Relaxed crystal structures

Cs3YV2O8 (P-3m1), relaxed in r2SCAN+rVV10:
{"group": "P-3m1", "cell": {"a": 6.067, "c": 8.233}, "sites": [["Cs", "1a", 0, 0, 0], ["Cs", "2d", "1/3", "2/3", 0.2742], ["Y", "1b", 0, 0, 0.5], ["V", "2d", "1/3", "2/3", 0.7235], ["O", "2d", "1/3", "2/3", 0.9247], ["O", "6i", 0.1769, 0.8231, 0.6565]]}

CsK2ScV2O8 (P-3m1), relaxed in r2SCAN+rVV10:
{"group": "P-3m1", "cell": {"a": 5.776, "c": 7.637}, "sites": [["Cs", "1a", 0, 0, 0], ["K", "2d", "1/3", "2/3", 0.3039], ["Sc", "1b", 0, 0, 0.5], ["V", "2d", "1/3", "2/3", 0.7378], ["O", "2d", "1/3", "2/3", 0.9541], ["O", "6i", 0.1712, 0.8288, 0.6593]]}

KAg2FeV2O8 (P-3m1), relaxed in r2SCAN+rVV10:
{"group": "P-3m1", "cell": {"a": 5.565, "c": 6.85}, "sites": [["K", "1a", 0, 0, 0], ["Ag", "2d", "1/3", "2/3", 0.3322], ["Fe", "1b", 0, 0, 0.5], ["V", "2d", "1/3", "2/3", 0.7626], ["O", "2d", "1/3", "2/3", 1.0051], ["O", "6i", 0.1663, 0.8337, 0.6709]]}

KBeVO4 (P-3m1), relaxed in r2SCAN+rVV10:
{"group": "P-3m1", "cell": {"a": 5.395, "c": 7.688}, "sites": [["K", "1a", 0, 0, 0], ["K", "1b", 0, 0, 0.5], ["V", "2d", "1/3", "2/3", 0.716], ["Be", "2d", "1/3", "2/3", 0.2812], ["O", "2d", "1/3", "2/3", 0.4956], ["O", "6i", 0.5052, 0.4948, 0.7887]]}

CsKBe2V2O8 (P-3m1), relaxed in r2SCAN+rVV10:
{"group": "P-3m1", "cell": {"a": 5.419, "c": 8.145}, "sites": [["Cs", "1a", 0, 0, 0], ["K", "1b", 0, 0, 0.5], ["V", "2d", "1/3", "2/3", 0.7028], ["Be", "2d", "1/3", "2/3", 0.2929], ["O", "2d", "1/3", "2/3", 0.4951], ["O", "6i", 0.5047, 0.4953, 0.7718]]}

RbKBe2V2O8 (P-3m1), relaxed in r2SCAN+rVV10:
{"group": "P-3m1", "cell": {"a": 5.405, "c": 7.832}, "sites": [["Rb", "1a", 0, 0, 0], ["K", "1b", 0, 0, 0.5], ["V", "2d", "1/3", "2/3", 0.7115], ["Be", "2d", "1/3", "2/3", 0.285], ["O", "2d", "1/3", "2/3", 0.4954], ["O", "6i", 0.505, 0.495, 0.7831]]}

CsBeVO4 (P-3m1), relaxed in r2SCAN+rVV10:
{"group": "P-3m1", "cell": {"a": 5.475, "c": 8.092}, "sites": [["Cs", "1a", 0, 0, 0], ["Cs", "1b", 0, 0, 0.5], ["V", "2d", "1/3", "2/3", 0.7048], ["Be", "2d", "1/3", "2/3", 0.2911], ["O", "2d", "1/3", "2/3", 0.496], ["O", "6i", 0.5043, 0.4957, 0.772]]}

CsRbBe2V2O8 (P-3m1), relaxed in r2SCAN+rVV10:
{"group": "P-3m1", "cell": {"a": 5.462, "c": 7.79}, "sites": [["Rb", "1a", 0, 0, 0], ["Cs", "1b", 0, 0, 0.5], ["V", "2d", "1/3", "2/3", 0.7135], ["Be", "2d", "1/3", "2/3", 0.2833], ["O", "2d", "1/3", "2/3", 0.4963], ["O", "6i", 0.5047, 0.4953, 0.783]]}

CsTlBe2V2O8 (P-3m1), relaxed in r2SCAN+rVV10:
{"group": "P-3m1", "cell": {"a": 5.463, "c": 7.673}, "sites": [["Tl", "1a", 0, 0, 0], ["Cs", "1b", 0, 0, 0.5], ["V", "2d", "1/3", "2/3", 0.7166], ["Be", "2d", "1/3", "2/3", 0.2799], ["O", "2d", "1/3", "2/3", 0.4962], ["O", "6i", 0.5047, 0.4953, 0.7872]]}

CsBeVO4 (F-43m), relaxed in r2SCAN+rVV10:
{"group": "F-43m", "cell": {"a": 7.696}, "sites": [["V", "4a", 0, 0, 0], ["Cs", "4b", 0.5, 0.5, 0.5], ["Be", "4c", 0.25, 0.25, 0.25], ["O", "16e", 0.1279, 0.1279, 0.1279]]}

CsBeVO4 (P63), relaxed in r2SCAN+rVV10:
{"group": "P6_3", "cell": {"a": 5.412, "c": 8.743}, "sites": [["Cs", "2a", 0, 0, 0.25], ["V", "2b", "1/3", "2/3", 0.034], ["Be", "2b", "1/3", "2/3", 0.4156], ["O", "2b", "1/3", "2/3", 0.2285], ["O", "6c", 0.5467, 0.539, -0.0281]]}
